Relaxed structures from a DFT study of interstitial N at the 1/2⟨110⟩ 60° dislocation in Ir (Fm-3m)

They can include metastable forms and reference structures, such as a clean host or a free molecule. Learned potentials proposed many of the starting structures, and made any amorphous part.

The defect in the dipole's cell (Ir630N), relaxed in PBEsol with the first 420 atoms held:
631
Lattice="41.2196 0 -0.6772 1.2199 26.5685 0.7014 0 0 8.1259" pbc="T T T"
Ir 24.336 1.26 -0.314
Ir 26.027 3.374 -0.24
Ir 27.737 5.492 -0.171
Ir 22.82 5.698 -0.175
Ir 40.429 3.069 -0.131
Ir 37.247 5.254 -0.142
Ir 34.148 7.5 -0.118
Ir 38.822 7.468 -0.115
Ir 29.502 7.641 -0.119
Ir 24.94 7.872 -0.109
Ir 20.484 8.04 -0.073
Ir 35.735 9.694 -0.085
Ir 40.367 9.702 -0.11
Ir 31.114 9.81 -0.072
Ir 26.536 10.019 -0.053
Ir 16.011 7.983 0.024
Ir 21.998 10.23 -0.01
Ir 28.119 12.183 -0.007
Ir 23.564 12.403 0.025
Ir 17.475 10.246 0.074
Ir 19.005 12.484 0.07
Ir 25.146 14.57 0.064
Ir 15.953 14.682 0.139
Ir 20.551 14.695 0.09
Ir 22.118 16.889 0.12
Ir 12.946 10.178 0.213
Ir 14.444 12.432 0.158
Ir 11.351 14.57 0.23
Ir 11.497 7.925 0.259
Ir 9.859 12.287 0.304
Ir 23.893 25.694 0.313
Ir 8.376 9.992 0.387
Ir 5.27 12.09 0.448
Ir 6.76 14.384 0.36
Ir 3.665 16.476 0.445
Ir 2.274 7.549 0.544
Ir 6.922 7.704 0.468
Ir 3.773 9.811 0.503
Ir 2.172 14.21 0.516
Ir 2.463 0.949 0.604
Ir 3.997 3.19 0.607
Ir 0.762 5.301 0.563
Ir 5.506 5.436 0.586
Ir 0.671 11.952 0.553
Ir 7.292 1.122 0.678
Ir 8.803 3.365 0.669
Ir 10.305 5.602 0.677
Ir 12.145 1.304 0.775
Ir 17.028 1.386 0.948
Ir 13.699 3.519 0.879
Ir 21.9 1.357 1.022
Ir 18.641 3.585 1.041
Ir 23.597 3.489 1.104
Ir 15.245 5.711 1.092
Ir 39.614 5.263 1.228
Ir 30.131 5.398 1.186
Ir 25.317 5.599 1.183
Ir 20.22 5.746 1.175
Ir 36.484 7.469 1.239
Ir 41.159 7.496 1.235
Ir 31.819 7.558 1.235
Ir 27.206 7.746 1.238
Ir 18.258 8.008 1.315
Ir 22.705 7.995 1.259
Ir 33.421 9.737 1.276
Ir 38.051 9.682 1.26
Ir 28.818 9.905 1.289
Ir 24.265 10.141 1.319
Ir 3.972 20.985 1.343
Ir 19.733 10.259 1.379
Ir 25.842 12.299 1.363
Ir 21.284 12.469 1.398
Ir 22.851 14.649 1.43
Ir 5.482 23.209 1.39
Ir 6.988 25.452 1.382
Ir 13.752 7.978 1.495
Ir 15.216 10.219 1.49
Ir 16.726 12.467 1.462
Ir 13.652 14.636 1.533
Ir 18.251 14.704 1.465
Ir 15.171 16.891 1.512
Ir 19.802 16.921 1.481
Ir 12.038 19.034 1.535
Ir 16.707 19.131 1.51
Ir 21.382 19.122 1.511
Ir 8.789 21.141 1.481
Ir 13.537 21.285 1.504
Ir 18.272 21.353 1.531
Ir 10.291 23.387 1.456
Ir 15.081 23.522 1.514
Ir 11.82 25.629 1.454
Ir 12.154 12.372 1.579
Ir 9.054 14.484 1.645
Ir 10.546 16.768 1.584
Ir 7.398 18.868 1.626
Ir 23.007 21.306 1.554
Ir 19.867 23.557 1.579
Ir 16.652 25.742 1.564
Ir 21.483 25.749 1.647
Ir 9.222 7.81 1.74
Ir 10.664 10.097 1.656
Ir 7.565 12.187 1.735
Ir 5.95 16.577 1.71
Ir 6.079 9.893 1.807
Ir 4.466 14.286 1.794
Ir 1.602 3.119 1.934
Ir 3.131 5.362 1.928
Ir 4.603 7.618 1.871
Ir 1.461 9.747 1.895
Ir 2.972 12.011 1.86
Ir 4.875 1.031 1.997
Ir 6.399 3.274 1.99
Ir 7.892 5.521 1.958
Ir 9.719 1.218 2.072
Ir 11.224 3.461 2.081
Ir 14.583 1.353 2.225
Ir 19.468 1.397 2.347
Ir 16.165 3.555 2.34
Ir 12.782 5.647 2.277
Ir 24.336 1.26 2.395
Ir 21.138 3.581 2.435
Ir 26.027 3.374 2.469
Ir 27.737 5.492 2.538
Ir 17.706 5.741 2.507
Ir 22.82 5.698 2.534
Ir 40.429 3.069 2.577
Ir 37.247 5.254 2.567
Ir 34.148 7.5 2.59
Ir 38.822 7.468 2.594
Ir 29.502 7.641 2.589
Ir 24.94 7.872 2.6
Ir 20.484 8.04 2.636
Ir 35.735 9.694 2.624
Ir 40.367 9.702 2.598
Ir 31.114 9.81 2.636
Ir 16.011 7.983 2.732
Ir 26.536 10.019 2.656
Ir 21.998 10.23 2.698
Ir 28.119 12.183 2.702
Ir 23.564 12.403 2.733
Ir 4.559 25.355 2.693
Ir 17.475 10.246 2.783
Ir 19.005 12.484 2.778
Ir 25.146 14.57 2.772
Ir 15.953 14.682 2.848
Ir 20.551 14.695 2.799
Ir 17.486 16.921 2.847
Ir 22.118 16.889 2.828
Ir 6.395 21.055 2.807
Ir 11.166 21.22 2.848
Ir 7.888 23.301 2.78
Ir 12.688 23.464 2.837
Ir 9.407 25.544 2.772
Ir 12.946 10.178 2.922
Ir 14.444 12.432 2.867
Ir 11.351 14.57 2.938
Ir 12.857 16.839 2.896
Ir 9.711 18.96 2.923
Ir 14.371 19.093 2.871
Ir 19.045 19.142 2.863
Ir 15.905 21.333 2.87
Ir 20.639 21.343 2.898
Ir 17.475 23.554 2.904
Ir 14.233 25.7 2.857
Ir 11.497 7.925 2.968
Ir 9.859 12.287 3.013
Ir 8.244 16.68 2.993
Ir 22.258 23.529 2.953
Ir 23.893 25.694 3.022
Ir 19.07 25.762 2.969
Ir 8.376 9.992 3.096
Ir 6.76 14.384 3.069
Ir 5.106 18.754 3.079
Ir 6.922 7.704 3.177
Ir 3.773 9.811 3.212
Ir 5.27 12.09 3.156
Ir 2.172 14.21 3.225
Ir 3.665 16.476 3.154
Ir 2.463 0.949 3.312
Ir 3.997 3.19 3.316
Ir 0.762 5.301 3.272
Ir 5.506 5.436 3.295
Ir 2.274 7.549 3.253
Ir 0.671 11.952 3.262
Ir 7.292 1.122 3.386
Ir 8.803 3.365 3.377
Ir 10.305 5.602 3.386
Ir 12.145 1.304 3.484
Ir 13.699 3.519 3.587
Ir 17.028 1.386 3.657
Ir 21.9 1.357 3.731
Ir 18.641 3.585 3.749
Ir 23.597 3.489 3.813
Ir 15.245 5.711 3.801
Ir 39.614 5.263 3.937
Ir 30.131 5.398 3.894
Ir 25.317 5.599 3.892
Ir 20.22 5.746 3.883
Ir 36.484 7.469 3.947
Ir 41.159 7.496 3.944
Ir 31.819 7.558 3.943
Ir 27.206 7.746 3.947
Ir 18.258 8.008 4.023
Ir 22.705 7.995 3.968
Ir 33.421 9.737 3.985
Ir 38.051 9.682 3.968
Ir 28.818 9.905 3.998
Ir 24.265 10.141 4.028
Ir 19.733 10.259 4.088
Ir 25.842 12.299 4.071
Ir 21.284 12.469 4.106
Ir 22.851 14.649 4.139
Ir 3.972 20.985 4.051
Ir 5.482 23.209 4.098
Ir 6.988 25.452 4.091
Ir 13.752 7.978 4.203
Ir 15.216 10.219 4.199
Ir 16.726 12.467 4.17
Ir 13.652 14.636 4.241
Ir 18.251 14.704 4.174
Ir 15.171 16.891 4.221
Ir 19.802 16.921 4.19
Ir 12.038 19.034 4.244
Ir 16.707 19.132 4.218
Ir 21.382 19.122 4.219
Ir 8.789 21.141 4.19
Ir 13.537 21.285 4.213
Ir 18.272 21.353 4.239
Ir 10.291 23.387 4.164
Ir 15.081 23.522 4.222
Ir 11.82 25.629 4.163
Ir 12.154 12.372 4.288
Ir 10.546 16.768 4.292
Ir 7.398 18.868 4.335
Ir 23.007 21.306 4.263
Ir 19.867 23.557 4.287
Ir 16.652 25.742 4.273
Ir 9.222 7.81 4.449
Ir 10.664 10.097 4.365
Ir 7.565 12.187 4.444
Ir 9.054 14.484 4.353
Ir 5.95 16.577 4.419
Ir 21.483 25.749 4.355
Ir 6.079 9.893 4.516
Ir 4.466 14.286 4.503
Ir 1.602 3.119 4.642
Ir 3.131 5.362 4.637
Ir 4.603 7.618 4.579
Ir 1.461 9.747 4.604
Ir 2.972 12.011 4.569
Ir 4.875 1.031 4.705
Ir 6.399 3.274 4.699
Ir 7.892 5.521 4.667
Ir 9.719 1.218 4.78
Ir 11.224 3.461 4.79
Ir 14.583 1.353 4.933
Ir 16.165 3.555 5.048
Ir 12.782 5.647 4.985
Ir 24.336 1.26 5.103
Ir 19.468 1.397 5.056
Ir 21.138 3.581 5.144
Ir 26.027 3.374 5.178
Ir 27.737 5.492 5.246
Ir 17.706 5.741 5.216
Ir 22.82 5.698 5.243
Ir 40.429 3.069 5.286
Ir 37.247 5.254 5.275
Ir 34.148 7.5 5.299
Ir 38.822 7.468 5.302
Ir 29.502 7.641 5.298
Ir 24.94 7.872 5.308
Ir 20.484 8.04 5.344
Ir 35.735 9.694 5.333
Ir 40.367 9.702 5.307
Ir 31.114 9.81 5.345
Ir 16.011 7.983 5.441
Ir 26.536 10.019 5.365
Ir 21.998 10.23 5.407
Ir 28.119 12.183 5.411
Ir 23.564 12.403 5.442
Ir 4.559 25.355 5.402
Ir 17.475 10.246 5.492
Ir 19.005 12.484 5.487
Ir 25.146 14.57 5.481
Ir 20.551 14.695 5.508
Ir 22.118 16.889 5.537
Ir 6.395 21.055 5.516
Ir 7.888 23.301 5.489
Ir 12.688 23.464 5.546
Ir 9.407 25.544 5.481
Ir 12.946 10.178 5.63
Ir 14.444 12.432 5.576
Ir 11.351 14.57 5.647
Ir 15.953 14.682 5.556
Ir 12.857 16.839 5.605
Ir 17.486 16.921 5.556
Ir 9.711 18.96 5.631
Ir 14.371 19.093 5.58
Ir 19.045 19.142 5.572
Ir 11.166 21.22 5.557
Ir 15.905 21.333 5.579
Ir 20.639 21.343 5.607
Ir 17.475 23.554 5.613
Ir 14.233 25.7 5.565
Ir 11.497 7.925 5.676
Ir 9.859 12.287 5.722
Ir 8.244 16.68 5.702
Ir 22.258 23.529 5.662
Ir 23.893 25.694 5.73
Ir 19.07 25.762 5.678
Ir 8.376 9.992 5.804
Ir 6.76 14.384 5.778
Ir 5.106 18.754 5.788
Ir 6.922 7.704 5.885
Ir 3.773 9.811 5.921
Ir 5.27 12.09 5.865
Ir 2.172 14.21 5.933
Ir 3.665 16.476 5.862
Ir 2.463 0.949 6.021
Ir 3.997 3.19 6.024
Ir 0.762 5.301 5.981
Ir 5.506 5.436 6.003
Ir 2.274 7.549 5.961
Ir 0.671 11.952 5.971
Ir 7.292 1.122 6.095
Ir 8.803 3.365 6.086
Ir 10.305 5.602 6.094
Ir 12.145 1.304 6.192
Ir 13.699 3.519 6.296
Ir 17.028 1.386 6.366
Ir 21.9 1.357 6.439
Ir 23.597 3.489 6.521
Ir 18.641 3.585 6.458
Ir 15.245 5.711 6.509
Ir 39.614 5.263 6.645
Ir 30.131 5.398 6.603
Ir 25.317 5.599 6.6
Ir 20.22 5.746 6.592
Ir 36.484 7.469 6.656
Ir 41.159 7.496 6.652
Ir 31.819 7.558 6.652
Ir 27.206 7.746 6.655
Ir 18.258 8.008 6.732
Ir 22.705 7.995 6.677
Ir 33.421 9.737 6.694
Ir 38.051 9.682 6.677
Ir 28.818 9.905 6.707
Ir 24.265 10.141 6.737
Ir 19.733 10.259 6.796
Ir 25.842 12.299 6.78
Ir 21.284 12.469 6.815
Ir 22.851 14.649 6.848
Ir 3.972 20.985 6.76
Ir 5.482 23.209 6.807
Ir 6.988 25.452 6.799
Ir 13.752 7.978 6.912
Ir 15.216 10.219 6.908
Ir 16.726 12.467 6.879
Ir 18.251 14.704 6.882
Ir 15.171 16.891 6.929
Ir 19.802 16.921 6.899
Ir 16.707 19.132 6.927
Ir 21.382 19.122 6.928
Ir 8.789 21.141 6.899
Ir 13.537 21.285 6.922
Ir 18.272 21.353 6.948
Ir 10.291 23.387 6.873
Ir 15.081 23.522 6.931
Ir 11.82 25.629 6.871
Ir 12.154 12.372 6.997
Ir 13.652 14.636 6.95
Ir 10.546 16.768 7.001
Ir 7.398 18.868 7.043
Ir 12.038 19.034 6.952
Ir 23.007 21.306 6.971
Ir 19.867 23.557 6.996
Ir 16.652 25.742 6.982
Ir 10.664 10.097 7.074
Ir 9.054 14.484 7.062
Ir 5.95 16.577 7.128
Ir 21.483 25.749 7.064
Ir 9.222 7.81 7.158
Ir 6.079 9.893 7.224
Ir 7.565 12.187 7.153
Ir 4.466 14.286 7.211
Ir 3.131 5.362 7.346
Ir 4.603 7.618 7.288
Ir 1.461 9.747 7.313
Ir 2.972 12.011 7.277
Ir 4.875 1.031 7.414
Ir 1.602 3.119 7.351
Ir 6.399 3.274 7.407
Ir 7.892 5.521 7.376
Ir 9.719 1.218 7.489
Ir 11.224 3.461 7.498
Ir 14.583 1.353 7.642
Ir 12.782 5.647 7.694
Ir 19.468 1.397 7.765
Ir 16.165 3.555 7.757
Ir 21.138 3.581 7.852
Ir 17.706 5.741 7.925
Ir 4.559 25.355 8.11
Ir 6.395 21.055 8.225
Ir 7.888 23.301 8.198
Ir 9.407 25.544 8.19
Ir 12.857 16.839 8.313
Ir 17.486 16.921 8.265
Ir 9.711 18.96 8.34
Ir 14.371 19.093 8.289
Ir 19.045 19.142 8.28
Ir 11.166 21.22 8.266
Ir 15.905 21.333 8.287
Ir 20.639 21.343 8.316
Ir 12.688 23.464 8.254
Ir 17.475 23.554 8.321
Ir 14.233 25.7 8.274
Ir 8.244 16.68 8.411
Ir 22.258 23.529 8.371
Ir 19.07 25.762 8.387
Ir 5.106 18.754 8.497
Ir 29.19 1.039 -0.289
Ir 34.025 0.867 -0.249
Ir 38.861 0.864 -0.178
Ir 35.645 3.056 -0.187
Ir 30.858 3.164 -0.219
Ir 32.51 5.32 -0.16
Ir 37.293 11.897 -0.066
Ir 38.823 14.131 -0.057
Ir 40.336 16.374 -0.081
Ir 41.802 18.616 -0.068
Ir 32.691 11.98 -0.033
Ir 34.264 14.147 0
Ir 29.706 14.35 0.034
Ir 35.819 16.336 0.026
Ir 31.277 16.496 0.078
Ir 26.722 16.738 0.106
Ir 32.858 18.625 0.136
Ir 37.302 18.607 0.093
Ir 28.328 18.896 0.157
Ir 23.711 19.073 0.159
Ir 30.082 21.05 0.231
Ir 25.366 21.24 0.206
Ir 35.458 20.808 0.255
Ir 40.285 20.884 0.299
Ir 31.891 23.154 0.291
Ir 27.045 23.382 0.269
Ir 28.727 25.501 0.342
Ir 36.956 23.036 0.382
Ir 38.499 25.233 0.449
Ir 33.591 25.284 0.395
Ir 41.816 23.081 0.495
Ir 36.436 0.845 1.133
Ir 31.612 0.938 1.089
Ir 26.764 1.153 1.053
Ir 28.448 3.264 1.124
Ir 38.034 3.049 1.193
Ir 33.253 3.092 1.15
Ir 34.88 5.274 1.203
Ir 34.992 11.92 1.307
Ir 39.59 11.914 1.264
Ir 30.399 12.069 1.334
Ir 36.545 14.116 1.332
Ir 41.104 14.158 1.252
Ir 38.078 16.35 1.327
Ir 2.142 25.286 1.278
Ir 31.982 14.231 1.372
Ir 27.428 14.463 1.404
Ir 33.55 16.384 1.412
Ir 29.007 16.628 1.449
Ir 39.547 18.607 1.386
Ir 24.424 16.825 1.468
Ir 35.072 18.544 1.467
Ir 30.612 18.787 1.504
Ir 26.029 18.999 1.513
Ir 32.53 20.908 1.568
Ir 37.893 20.86 1.621
Ir 27.728 21.152 1.574
Ir 29.454 23.278 1.632
Ir 24.647 23.47 1.613
Ir 34.345 23.009 1.687
Ir 31.158 25.385 1.709
Ir 26.306 25.607 1.683
Ir 2.839 18.651 1.846
Ir 39.374 23.055 1.775
Ir 36.04 25.204 1.764
Ir 0.057 0.895 1.91
Ir 1.385 16.406 1.881
Ir 40.932 25.254 1.867
Ir 29.193 1.039 2.419
Ir 34.026 0.864 2.459
Ir 38.858 0.861 2.53
Ir 35.643 3.055 2.522
Ir 30.853 3.175 2.488
Ir 32.511 5.32 2.549
Ir 1.523 20.937 2.464
Ir 37.293 11.896 2.643
Ir 40.337 16.373 2.628
Ir 41.806 18.613 2.637
Ir 32.691 11.979 2.675
Ir 34.263 14.143 2.708
Ir 38.823 14.13 2.651
Ir 29.706 14.349 2.743
Ir 35.821 16.336 2.729
Ir 3.062 23.125 2.669
Ir 31.28 16.503 2.786
Ir 26.722 16.737 2.815
Ir 32.855 18.636 2.84
Ir 37.3 18.593 2.795
Ir 28.329 18.895 2.863
Ir 23.709 19.072 2.867
Ir 35.329 20.849 2.909
Ir 30.114 21.048 2.919
Ir 25.356 21.241 2.915
Ir 40.344 20.886 3.011
Ir 31.908 23.146 2.996
Ir 27.048 23.384 2.978
Ir 28.731 25.502 3.049
Ir 36.879 23.013 3.078
Ir 33.607 25.259 3.089
Ir 41.823 23.091 3.205
Ir 38.487 25.22 3.157
Ir 36.433 0.844 3.839
Ir 31.614 0.938 3.788
Ir 26.764 1.153 3.763
Ir 28.448 3.264 3.832
Ir 38.034 3.049 3.901
Ir 33.253 3.092 3.858
Ir 34.879 5.274 3.91
Ir 34.993 11.92 4.016
Ir 39.59 11.914 3.974
Ir 30.399 12.069 4.042
Ir 36.545 14.118 4.039
Ir 41.103 14.158 3.96
Ir 38.079 16.351 4.04
Ir 2.149 25.289 3.986
Ir 31.981 14.232 4.082
Ir 27.428 14.463 4.113
Ir 33.549 16.383 4.115
Ir 39.551 18.612 4.09
Ir 29.007 16.628 4.156
Ir 24.424 16.825 4.176
Ir 35.072 18.537 4.161
Ir 30.613 18.787 4.21
Ir 26.029 18.999 4.222
Ir 32.516 20.901 4.263
Ir 37.906 20.865 4.293
Ir 27.728 21.151 4.263
Ir 29.456 23.279 4.34
Ir 24.647 23.47 4.322
Ir 34.364 22.991 4.378
Ir 31.158 25.385 4.415
Ir 26.307 25.607 4.391
Ir 39.377 23.061 4.473
Ir 36.04 25.202 4.475
Ir 0.059 0.896 4.618
Ir 1.385 16.407 4.592
Ir 2.838 18.652 4.556
Ir 40.937 25.255 4.573
Ir 29.19 1.039 5.129
Ir 34.024 0.866 5.166
Ir 38.861 0.863 5.238
Ir 35.645 3.056 5.231
Ir 30.856 3.165 5.196
Ir 1.513 20.94 5.171
Ir 32.51 5.319 5.257
Ir 40.336 16.375 5.337
Ir 41.804 18.619 5.349
Ir 37.293 11.898 5.352
Ir 32.691 11.98 5.384
Ir 34.264 14.147 5.417
Ir 38.823 14.132 5.359
Ir 35.82 16.336 5.433
Ir 3.061 23.124 5.378
Ir 29.705 14.35 5.453
Ir 31.277 16.497 5.494
Ir 26.722 16.737 5.524
Ir 32.857 18.63 5.547
Ir 37.303 18.609 5.497
Ir 28.328 18.896 5.57
Ir 23.71 19.073 5.576
Ir 35.465 20.765 5.551
Ir 30.075 21.045 5.61
Ir 25.367 21.24 5.624
Ir 40.289 20.887 5.714
Ir 31.888 23.151 5.7
Ir 27.043 23.382 5.687
Ir 36.921 23.028 5.786
Ir 33.584 25.279 5.782
Ir 28.727 25.5 5.756
Ir 41.816 23.083 5.913
Ir 38.5 25.232 5.863
Ir 31.61 0.939 6.5
Ir 36.448 0.857 6.55
Ir 26.765 1.152 6.47
Ir 28.449 3.264 6.541
Ir 33.255 3.092 6.567
Ir 38.04 3.056 6.61
Ir 34.879 5.273 6.62
Ir 34.992 11.921 6.724
Ir 39.59 11.914 6.681
Ir 36.545 14.118 6.749
Ir 41.103 14.159 6.669
Ir 38.074 16.358 6.748
Ir 2.142 25.287 6.694
Ir 30.398 12.068 6.751
Ir 31.982 14.229 6.79
Ir 27.425 14.458 6.821
Ir 33.548 16.386 6.826
Ir 39.551 18.605 6.799
Ir 29.003 16.623 6.865
Ir 24.425 16.826 6.885
Ir 35.086 18.514 6.879
Ir 30.604 18.784 6.922
Ir 26.029 18.999 6.93
Ir 32.329 20.834 6.971
Ir 37.899 20.868 7.021
Ir 27.737 21.152 6.982
N 34.219 21.283 6.968
Ir 29.46 23.278 7.049
Ir 24.648 23.47 7.031
Ir 34.393 23.207 7.109
Ir 31.155 25.381 7.124
Ir 26.308 25.607 7.1
Ir 39.376 23.065 7.184
Ir 36.092 25.231 7.189
Ir 0.058 0.896 7.327
Ir 1.385 16.407 7.3
Ir 2.838 18.652 7.265
Ir 40.938 25.254 7.284
Ir 1.508 20.936 7.88
Ir 3.055 23.122 8.086
